Relaxed point defects in Sr2Ag6In (P-3m1)

Each is one defect in a periodic cell, named by the atoms that it adds and removes. Nearby atoms may have rearranged, and its site needn't be the most stable one. Unless it was free, the lattice is the bulk crystal's, which may come from another functional.

One Sr vacancy (Ag36In6Sr11), relaxed in PBEsol:
53
Lattice="-9.1091 -5.2592 0 9.1091 -5.2592 0 0 0 12.5721" pbc="T T T"
In -3.111 -5.216 0
In 3.111 -5.216 0
In 0 -0.086 0
Sr -3.036 -1.753 1.013
Sr 3.036 -1.753 1.013
Ag -1.482 -9.484 2.069
Ag 1.482 -9.484 2.069
Ag -2.881 -7.06 2.069
Ag 2.881 -7.06 2.069
Ag -1.399 -4.493 2.069
Ag 1.399 -4.493 2.069
Ag -4.809 -4.236 2.118
Ag 4.809 -4.236 2.118
Ag 0 -2.046 2.118
Ag -7.484 -6.166 4.111
Ag -4.634 -6.213 4.111
Ag 4.634 -6.213 4.111
Ag 7.484 -6.166 4.111
Ag -3.009 -3.398 4.111
Ag 3.009 -3.398 4.111
Ag 0 -8.623 4.243
Ag -1.395 -6.207 4.243
Ag 1.395 -6.207 4.243
Sr -6.061 -3.513 5.314
Sr 0 -3.492 5.314
Sr 6.061 -3.513 5.314
In -3.052 -5.25 6.278
In 3.052 -5.25 6.278
In 0 -0.018 6.278
Sr -3.036 -1.753 7.207
Sr 3.036 -1.753 7.207
Sr 0 -7.012 7.294
Ag -3.054 -7.137 8.396
Ag 3.054 -7.137 8.396
Ag -7.474 -4.336 8.396
Ag -4.661 -4.321 8.401
Ag -1.419 -4.304 8.396
Ag 1.419 -4.304 8.396
Ag 4.661 -4.321 8.401
Ag 7.474 -4.336 8.396
Ag 0 -1.876 8.401
Ag 0 -8.648 10.445
Ag -1.416 -6.194 10.445
Ag 1.416 -6.194 10.445
Ag -4.675 -6.189 10.47
Ag 4.675 -6.189 10.47
Ag -3.051 -3.375 10.47
Ag 3.051 -3.375 10.47
Ag -1.624 -0.954 10.47
Ag 1.624 -0.954 10.47
Sr -2.96 -8.721 11.662
Sr 2.96 -8.721 11.662
Sr 0 -3.595 11.662
